Relaxed structures: amorphous Al51Si25Zr24 oxide

A learned potential made each cell by melting and quenching, and DFT then relaxed it at 0 K.

A cell of the glass, with its volume free (Al18O63Si9Zr9), relaxed in r2SCAN+rVV10:
99
Lattice="10.5863 0 0 0 10.5863 0 0 0 10.5863" pbc="T T T"
O 0.133 3.326 0.179
O 9.6 6.887 0.208
O 5.849 0.651 0.348
O 1.795 8.762 0.387
O 1.672 0.874 0.466
Zr 2.526 4.005 0.498
O 8.222 4.33 0.547
Si 2.636 10.138 0.453
Zr 5.975 3.637 0.673
Al 7.426 10.112 0.753
O 1.962 5.993 1.036
Si 9.627 3.791 1.289
O 7.423 7.073 1.311
O 7.973 1.045 1.423
O 9.04 9.364 1.484
Zr 9.977 0.561 1.734
O 4.37 4.543 1.721
O 4.606 7.242 1.684
Al 9.115 7.673 1.765
O 3.508 10.291 1.835
O 6.212 9.287 1.856
Al 5.196 0.336 2
O 1.985 2.988 2.13
O 10.206 5.035 2.099
Si 6.085 7.669 2.148
O 9.472 2.585 2.355
O 6.618 3.274 2.496
O 4.395 1.889 2.55
Zr 3.049 6.625 2.792
Al 7.857 1.848 3.076
Zr 2.552 1.479 3.237
O 9.994 7.262 3.188
O 0.862 0.276 3.252
O 6.343 0.759 3.434
Zr 4.796 3.676 3.547
Si 10.28 5.702 3.595
O 6.375 7.103 3.607
O 8.94 0.426 3.726
O 2.944 8.105 4.041
O 1.236 5.483 4.132
O 3.764 5.392 4.246
O 9.192 5.037 4.52
O 7.911 2.783 4.626
O 3.052 2.999 4.557
Al 10.361 0.053 4.674
Si 5.984 0.169 4.892
O 4.331 0.378 4.904
O 6.421 9.272 5.116
O 5.867 4.323 5.193
Al 2.227 4.473 5.248
Al 7.705 4.531 5.243
Al 6.413 7.578 5.282
O 2.048 0.842 5.749
O 10.174 1.512 5.722
Al 3.252 8.049 5.754
O 10.566 9.378 5.83
O 7.366 6.221 5.945
O 4.802 7.198 5.983
O 6.508 1.063 6.119
Al 4.795 5.427 6.115
Si 3.507 0.473 6.317
Zr 8.283 1.871 6.323
O 1.26 3.644 6.624
Al 0.994 1.933 6.659
O 3.194 5.017 6.688
O 1.867 7.646 6.68
O 9.949 6.968 6.809
Si 0.371 8.2 6.865
O 3.64 9.498 6.88
O 7.982 3.757 6.958
Al 8.344 6.787 7.291
O 7.427 8.263 7.434
O 3.967 1.475 7.476
O 8.493 0.13 7.794
O 5.568 5.265 7.793
Al 2.151 4.514 8.08
O 0.574 1.182 8.18
Al 7.043 4.369 8.298
Si 7.365 9.594 8.306
O 5.829 10.157 8.331
O 0.203 8.832 8.45
Al 4.368 9.149 8.501
O 8.094 5.766 8.732
Al 10.055 10.442 8.687
O 1.123 5.755 8.832
O 4.63 7.531 8.988
Zr 5.007 1.457 9.241
O 6.495 2.933 9.197
O 2.015 3.114 9.238
Si 4.873 5.959 9.151
O 3.543 5.12 9.43
O 3.583 10.225 9.676
Al 0.767 1.909 9.831
O 7.767 9.308 9.826
O 9.95 0.695 10.224
O 6.073 5.519 10.238
Zr 0.912 7.094 10.151
Al 7.981 6.018 10.497
O 4.233 2.718 10.553

A cell of the glass, with its volume free (Al18O61Si9Zr8), relaxed in r2SCAN+rVV10:
96
Lattice="10.625 0 0 0 10.625 0 0 0 10.625" pbc="T T T"
O 7.133 3.52 0.091
O 1.842 8.95 0.161
O 7.456 0.414 0.31
Si 9.769 6.539 0.412
O 4.423 4.139 0.558
Al 8.404 9.37 0.576
O 2.092 5.156 0.735
O 6.088 6.333 0.668
O 9.253 7.915 1.047
Si 3.682 1.64 1.098
Al 6.029 4.503 1.065
O 3.205 0.074 1.216
O 10.348 1.43 1.207
O 5.219 1.751 1.623
O 10.501 5.785 1.841
O 6.991 8.844 1.888
O 2.715 2.428 2.15
Si 1.549 5.75 2.085
Al 6.64 7.137 2.103
Zr 2.209 9.223 2.16
O 8.844 10.367 2.349
O 2.022 7.226 2.435
Si 10.176 0.701 2.647
O 6.33 4.116 2.818
O 7.954 6.351 2.9
O 0.77 10.323 2.947
O 3.964 8.953 3.202
Si 7.566 9.727 3.155
Al 9.506 5.817 3.4
O 6.354 0.115 3.522
Zr 5.624 2.253 3.488
O 1.775 4.837 3.463
O 5.592 6.599 3.456
Al 2.487 3.178 3.675
O 9.864 1.788 3.751
Al 6.949 5.375 4.107
O 8.711 4.436 4.206
O 4.141 3.55 4.269
Al 4.373 7.533 4.259
Al 4.879 10.032 4.278
O 8.082 8.892 4.392
O 10.489 6.674 4.534
O 4.281 0.975 4.711
Al 8.889 2.789 4.749
O 7.147 2.352 4.797
Al 1.457 6.01 5.147
O 2.991 6.964 5.145
O 1.962 2.295 5.181
O 5.351 8.666 5.253
O 2.531 9.85 5.617
O 5.589 5.084 5.709
O 7.699 6.282 5.739
O 0.428 4.629 5.802
Al 2.903 0.9 5.911
Si 4.412 3.955 5.859
Zr 7.382 8.657 6.268
O 9.014 2.34 6.439
O 2.996 4.455 6.41
Al 1.505 3.492 6.459
O 5.09 2.73 6.649
O 7.093 10.552 6.582
Zr 9.75 6.271 6.66
O 1.067 6.9 6.782
Zr 6.908 1.838 6.87
Zr 2.475 8.359 6.878
Al 6.46 5.96 6.973
O 9.012 8.003 7.25
O 6.012 7.585 7.453
O 2.938 1.072 7.681
O 0.776 2.77 7.854
Al 9.618 2.999 7.957
O 9.279 4.795 8.056
O 3.831 8.648 8.349
O 1.348 9.292 8.31
O 7.631 3.041 8.389
O 6.506 5.543 8.66
O 6.361 0.926 8.88
Al 2.279 2.268 8.886
O 2.671 3.934 9.154
Al 7.853 4.642 9.336
Zr 5.403 7.421 9.405
O 9.361 1.874 9.478
Zr 3.015 10.201 9.549
O 3.845 6.263 9.653
Al 0.484 8.646 9.68
O 1.268 1.016 9.759
O 0.145 6.96 9.847
O 7.28 8.876 9.752
Al 7.495 1.994 9.92
Si 6.404 10.269 9.891
O 3.606 1.664 10.085
O 4.982 9.597 10.242
O 9.913 9.961 10.225
Si 10.403 0.921 10.304
Si 3.297 4.858 10.284
O 8.696 5.488 10.598

A cell of the glass, with its volume free (Al18O63Si9Zr9), relaxed in r2SCAN+rVV10:
99
Lattice="10.4939 0 0 0 10.4939 0 0 0 10.4939" pbc="T T T"
O 6.568 2.806 0.059
O 10.405 2.84 0.186
O 7.306 0.157 0.302
O 6.676 8.36 0.374
Al 8.364 9.126 0.516
O 3.421 9.538 0.555
O 9.294 7.693 0.815
Zr 5.392 10.2 0.938
O 9.643 10.378 1.041
O 2.387 6.371 1.26
O 1.177 8.815 1.345
Zr 0.371 6.779 1.452
Zr 3.641 5.032 1.605
Si 6.737 2.683 1.7
Al 9.948 3.428 1.741
O 8.329 2.694 2.096
O 2.637 3.433 2.116
O 6.053 1.308 2.211
Al 2.625 9.548 2.329
O 5.892 3.918 2.355
O 10.209 5.017 2.431
Al 10.367 9.749 2.574
O 3.711 0.45 2.801
O 5.786 9.251 2.769
O 1.327 0.181 2.981
O 0.125 2.549 3.119
O 2.898 8.141 3.301
O 10.392 8.078 3.314
Zr 2.277 1.974 3.472
O 9.071 0.038 3.607
O 4.133 5.512 3.588
O 7.959 7.337 3.719
Al 9.068 1.855 3.802
Al 5.078 4.073 3.921
Al 6.551 8.253 4.027
Zr 5.279 0.574 4.174
Al 10.252 4.539 4.193
O 4.299 2.556 4.272
Si 9.399 7.42 4.451
O 7.258 1.785 4.603
O 8.775 3.649 4.6
O 10.036 6.058 4.95
Zr 3.631 7.471 4.891
O 1.209 3.976 5.018
O 5.695 7.111 5.157
O 4.307 9.437 5.178
O 6.77 9.626 5.162
O 6.228 4.3 5.272
O 2.381 1.509 5.472
O 9.868 1.463 5.506
Si 7.467 3.19 5.454
Zr 8.676 10.28 5.724
O 9.28 8.399 5.755
O 2.341 6.292 5.875
O 5.104 1.073 6.256
Si 1.811 4.822 6.258
Al 6.204 5.852 6.299
Al 3.756 2.115 6.684
Zr 0.914 1.194 6.809
O 3.055 3.852 6.803
O 7.779 5.703 6.925
O 7.645 2.888 6.989
Zr 5.499 9.644 6.98
O 10.356 10.065 7.265
O 7.504 0.089 7.371
O 3.871 8.254 7.372
O 4.887 5.706 7.492
O 0.866 5.01 7.599
O 2.759 1.175 7.898
O 6.471 8.042 7.993
O 0.105 2.537 8.051
Al 8.837 2.775 8.171
O 9.72 6.921 8.21
Al 9.948 8.671 8.237
O 4.79 2.954 8.281
Si 8.492 5.818 8.347
Si 4.126 6.957 8.272
Al 3.582 4.388 8.514
O 2.798 6.101 8.691
Al 1.011 6.474 8.72
O 9.095 4.374 8.838
O 1.082 8.301 9.048
O 5.772 10.432 9.019
Si 7.463 0.126 9.061
O 8.65 1.378 9.225
Al 0.504 3.961 9.246
O 8.619 9.314 9.218
O 2.235 3.42 9.381
O 7.446 6.217 9.527
Si 6.427 7.479 9.528
Al 2.617 1.701 9.568
O 4.84 7.134 9.722
Si 5.095 2.882 9.884
O 1.278 0.563 10.004
O 4.478 4.379 10.232
O 0.502 5.563 10.155
Al 1.816 9.342 10.294
Al 10.069 1.117 10.37
O 4.164 1.663 10.487

A cell of the glass, with its volume free (Al20O66Si9Zr9), relaxed in r2SCAN+rVV10:
104
Lattice="10.736 0 0 0 10.736 0 0 0 10.736" pbc="T T T"
O 2.918 8.202 0.027
Al 10.521 0.36 0.182
O 2.03 4.681 0.153
O 9.135 9.786 0.241
O 0.339 2.169 0.335
Si 10.6 6.27 0.528
Zr 8.221 4.107 0.904
O 9.334 7.184 0.892
O 7.066 8.465 0.876
O 6.388 5.122 1.115
Si 8.607 8.59 1.212
O 8.945 2.465 1.641
O 4.793 9.572 1.649
O 3.688 3.952 1.673
O 3.912 1.435 1.767
Al 3.285 8.31 1.767
O 0.667 5.95 1.924
O 10.583 0.439 2.005
Si 10.52 2.118 2.038
Al 1.979 4.655 2.038
O 4.617 7.123 1.976
Al 5.98 8.349 2.225
O 2.621 10.012 2.418
Si 4.073 0.018 2.482
O 1.137 3.089 2.484
Si 4.387 2.781 2.579
O 8.755 4.947 2.567
Al 5.679 5.832 2.573
O 5.99 2.835 2.786
O 8.889 9.01 2.763
O 6.919 6.908 3.119
O 2.148 7.825 3.117
O 2.34 5.298 3.731
O 6.468 9.136 3.74
O 10.293 1.975 3.823
O 4.948 4.946 3.848
O 4.696 0.307 3.928
O 3.394 2.66 3.924
Al 1.562 2.261 4.044
Al 7.94 8.054 4.043
Al 1.918 9.442 3.963
O 7.681 1.037 4.141
Si 9.042 5.122 4.128
Zr 0.725 6.762 4.143
Zr 9.719 10.577 4.136
Al 6.995 2.687 4.224
O 0.251 8.964 4.302
O 1.63 0.498 4.415
O 9.18 6.738 4.429
Al 6.305 10.664 4.492
O 10.525 4.724 4.659
Si 3.689 5.469 4.744
O 8.131 3.959 4.884
O 3.836 6.987 5.188
O 8.464 9.266 5.307
O 5.787 2.52 5.527
Al 4.062 2.878 5.572
O 2.734 9.338 5.639
O 1.299 2.748 5.705
Zr 10.143 2.823 5.895
Al 2.34 0.27 6.014
O 3.586 4.458 5.999
O 10.026 0.719 6.112
O 1.317 6.933 6.074
O 6.35 10.674 6.27
O 3.525 1.48 6.471
Al 2.979 7.76 6.526
O 6.495 7.904 6.78
Al 7.437 9.337 6.751
Al 6.384 1.573 6.919
O 7.877 2.458 7.156
O 6.312 5.281 7.174
O 9.299 5.814 7.514
O 10.347 8.735 7.614
O 1.696 0.4 7.658
Si 5.823 6.771 7.688
Zr 7.943 4.37 7.773
Zr 0.17 6.883 7.822
O 4.171 6.925 7.767
O 10.273 3.295 7.91
Zr 10.369 10.616 7.982
Al 3.158 1.393 8.223
O 5.231 1.626 8.247
O 8.162 9.986 8.174
O 2.257 8.234 8.254
O 1.533 5.314 8.404
O 2.595 2.746 9.223
O 6.329 6.86 9.234
O 3.739 0.16 9.516
O 9.446 0.923 9.526
Zr 0.724 3.601 9.503
Zr 2.817 6.464 9.452
Al 2.442 9.484 9.579
O 7.367 4.284 9.693
Si 5.178 1.117 9.815
Al 8.034 10.577 9.79
O 4.343 5.113 9.882
O 0.908 10.234 9.905
O 0.624 6.974 10.02
Al 6.041 5.44 10.158
O 6.481 0.355 10.283
O 4.934 2.508 10.561
Al 3.59 3.639 10.555
O 9.993 4.81 10.698

A cell of the glass, with its volume free (Al18O63Si9Zr9), relaxed in r2SCAN+rVV10:
99
Lattice="10.608 0 0 0 10.608 0 0 0 10.608" pbc="T T T"
O 0.307 7.336 0.104
Al 6.131 10.496 0.133
O 8.963 3.95 0.294
O 3.91 4.857 0.287
O 1.87 9.838 0.348
O 1.238 4.878 0.446
O 10.189 1.244 0.507
Zr 3.769 8.839 0.473
O 7.571 0.658 0.577
Si 7.368 4.195 0.655
Si 9.052 0.156 0.896
O 7.569 7.739 1.237
Zr 2.666 1.048 1.265
O 6.53 2.991 1.339
O 2.567 7.159 1.471
O 5.591 9.505 1.526
Si 0.908 7.091 1.613
Al 3.729 5.784 1.79
O 1.843 2.696 1.89
O 7.588 5.291 1.869
O 5.232 6.63 2.11
Al 1.212 4.357 2.156
O 4.465 1.487 2.314
Si 6.833 6.743 2.262
O 0.149 5.867 2.363
O 9.124 10.23 2.382
O 0.534 8.376 2.492
Si 5.67 2.571 2.642
O 3.411 9.722 2.551
O 1.418 0.491 2.969
O 2.742 4.905 2.972
O 0.009 3.529 3.267
O 5.067 3.806 3.434
Zr 5.243 10.307 3.35
O 6.52 1.396 3.503
Zr 9.071 4.926 3.493
Al 1.084 2.137 3.562
Zr 1.807 9.21 3.719
O 7.361 6.745 3.811
Al 8.564 9.617 3.862
O 7.911 3.501 4.004
O 6.832 9.218 4.076
Al 3.556 3.954 4.359
O 3.148 7.741 4.355
O 2.567 2.523 4.514
Al 7.721 1.965 4.736
O 9.547 8.475 4.696
O 8.778 0.499 4.849
O 9.705 5.751 5.106
O 0.638 1.464 5.213
Al 6.671 7.706 5.29
O 4.308 0.705 5.356
O 3.285 5.252 5.611
O 5.293 6.51 5.644
Si 3.675 6.847 5.556
O 1.854 9.911 5.629
Al 2.474 1.1 5.662
Si 9.594 7.234 5.727
Si 9.886 1.066 5.951
O 4.54 3.215 6.021
O 9.135 2.493 6.129
O 6.718 1.841 6.186
Si 5.11 1.726 6.394
O 5.852 8.884 6.395
O 8.072 7.201 6.457
O 0.306 7.435 6.593
Al 4.884 4.818 6.742
O 3.235 7.464 7.033
O 6.621 4.679 7.109
O 10.174 0.113 7.186
Al 1.2 10.113 7.293
O 2.327 0.896 7.487
Zr 7.916 3.173 7.543
Al 1.597 7.278 7.71
Al 7.649 6.104 7.906
O 4.943 1.384 7.953
O 8.976 4.853 8.056
Zr 5.144 8.466 8.124
O 4.068 4.783 8.35
O 6.052 6.696 8.422
O 1.13 8.839 8.527
O 1.366 5.813 8.619
Al 3.576 0.792 8.89
O 3.659 9.562 8.916
O 8.388 2.108 9.038
O 0.374 3.458 9.223
O 8.642 6.943 9.27
Zr 2.43 4.066 9.585
Zr 10.234 5.459 9.615
Al 5.033 5.656 9.622
O 6.599 9.219 9.569
O 2.726 2.059 9.933
Al 9.739 2.532 10.043
O 6.569 4.816 10.041
O 4.34 7.308 10.02
Al 7.99 8.255 10.238
Al 0.503 9.027 10.167
O 9.387 9.473 10.442
O 4.44 0.408 10.569

A cell of the glass, with its volume free (Al18O61Si9Zr8), relaxed in r2SCAN+rVV10:
96
Lattice="10.6831 0 0 0 10.6831 0 0 0 10.6831" pbc="T T T"
O 8.781 3.001 0.404
O 5.293 5.594 0.67
O 6.253 2.623 1.231
Al 9.417 4.529 1.206
O 0.484 0.94 1.253
Al 8.002 9.528 1.299
O 6.086 9.721 1.268
Si 0.386 8.115 1.397
Al 1.019 2.657 1.51
Zr 5.231 7.71 1.459
O 9.798 9.124 1.611
O 3.292 7.34 1.743
O 7.542 7.887 1.934
O 8.471 0.413 1.973
O 7.921 4.788 2.001
O 1.532 9.182 2.112
O 2.541 2.644 2.235
O 10.317 3.439 2.259
Zr 5.98 4.486 2.289
O 0.295 6.878 2.425
Zr 8.296 2.351 2.451
Si 2.823 8.41 2.888
Zr 10.51 10.646 2.984
O 5.897 6.481 3.127
O 4.286 9.116 3.088
Si 7.241 7.384 3.439
Al 2.817 1.681 3.601
O 4.411 0.972 3.81
O 7.018 3.253 3.773
O 4.59 3.999 3.788
O 9.389 1.484 4.026
Al 5.427 10.135 4.041
O 1.435 0.711 4.106
O 8.404 6.557 4.139
Al 0.951 6.669 4.096
O 6.791 0.691 4.219
O 1.599 5.11 4.249
O 2.183 7.915 4.257
O 6.735 8.683 4.326
O 9.617 9.648 4.609
Al 3.07 4.433 4.742
Zr 5.528 2.395 4.763
Al 8.392 0.297 4.917
O 2.933 2.657 5.133
O 10.511 7.325 5.472
Si 8.996 6.664 5.653
O 5.242 9.896 5.848
O 9.122 5.141 6.123
O 3.718 5.367 6.064
Zr 1.382 1.597 6.227
O 0.022 3.025 6.245
Al 6.686 8.745 6.229
Al 10.453 9.082 6.232
O 8.079 7.659 6.476
O 7.811 10.363 6.463
O 0.152 0.106 6.575
O 8.05 2.753 6.658
Si 9.349 3.686 6.695
O 6.139 4.608 6.733
O 5.499 7.344 6.728
O 5.465 1.962 6.833
Si 5.018 5.753 6.863
O 2.808 0.072 6.972
Zr 4.795 0.166 7.518
O 1.287 8.495 7.526
Al 6.582 3.133 7.633
O 2.208 2.35 7.995
O 9.658 9.014 8.009
Si 2.265 9.66 8.077
O 6.257 9.374 8.168
O 10.134 6.478 8.288
O 9.506 3.898 8.442
Al 5.042 7.849 8.443
O 3.729 9.026 8.393
Zr 8.443 10.476 8.376
O 4.669 6.039 8.515
O 1.32 4.727 8.727
Al 0.122 7.962 8.825
O 7.473 1.804 8.97
Si 10.497 5.163 9.066
O 9.923 1.042 9.239
Si 2.124 3.397 9.194
O 5.936 3.631 9.253
O 1.68 10.375 9.392
Al 9.007 2.506 9.499
O 5.287 0.64 9.651
Al 4.8 4.865 9.84
O 3.436 3.838 9.964
O 5.413 8.077 10.147
Al 0.722 0.871 10.181
Al 6.126 2.135 10.23
Al 6.051 9.764 10.167
O 7.868 9.765 10.182
O 1.164 2.644 10.345
O 0.578 7.937 10.493
O 10.217 5.289 10.617
